Rb2InGaAs2H2 (P3m1)

Rb2InGaAs2H2 was modelled from RbAlPH (P63mc; itself a constructed crystal) by replacing P by As, then replacing Al by Ga, then making a 1 + 1 superlattice of Ga and In (0001) planes (on the ordered crystal's own axes).

Structure relaxed by HSE06 in the program VASP. Relaxed separately: r2SCAN (VASP) and the machine-learned potential PET-OMAD-S.

Computing times, on virtual CPUs of a shared AMD EPYC server
Method | k-points | One run
HSE06 (VASP) | 5×5×2 | not given
r2SCAN (VASP) | 7×7×2 | not given
rSCAN (GPAW) | 7×7×2 | 2.2 min on 2 CPUs
MS0 (VASP) | 7×7×2 | not given
PBE0 (VASP) | 4×4×1 | not given
PET-OMAD-S | n/a | under 1 s on 1 CPU
One run is the wall time to compute the 8-atom cell from scratch, at fixed geometry with those k-points, plus any analysis of its bands, orbitals and charges, which differs between methods. Semilocal runs correct the energies, forces and stresses of HSE06 (VASP) for a coarse k-mesh, and a single run's time leaves them out.

The HSE06 k-mesh is coarse, which can put its gap about 0.05 eV off.

The crystal is trigonal (P3m1). Its primitive cell in extended XYZ format, in Å:
8
Lattice="4.2239 0 0 -2.112 3.658 0 0 0 12.9567" pbc="T T T"
H 0 0 1.283
H 0 0 7.915
In 0 0 3.113
Ga 0 0 9.553
As 0 2.439 4.077
As 2.112 1.219 10.339
Rb 0 2.439 12.878
Rb 2.112 1.219 6.584

Rb has 3 H at 2.78 to 2.79 Å; In has 3 As at 2.62 and 1 H at 1.83 Å; Ga has 3 As at 2.56 and 1 H at 1.64 Å.

At 0 K, PET-OMAD-S finds no imaginary vibration in a supercell of 32 atoms.

Property | HSE06 | r2SCAN | PET-OMAD-S
Band gap (eV) | 1.04 | 0.67 | n/a
Formation energy (eV/atom) | −0.411 | −0.460 | −0.347
Volume per atom (Å³) | 25.02 | 24.82 | 24.17
Bulk modulus (GPa) | n/a | n/a | 29
Harmonic-mean electron mass (m_e) | n/a | 0.089 | n/a
Harmonic-mean hole mass (m_e) | n/a | 0.22 | n/a

In HSE06 the gap is direct; the valence edge is mainly As p and In p; the conduction edge is mainly Ga s and As s. PBE0 typically makes a semiconductor's gap 0.5 eV too wide. The hybrid PBE0 in the program VASP disagrees on the band gap, giving 1.68 eV. LDA in the program Quantum ESPRESSO disagrees on the band gap, giving 0.13 eV.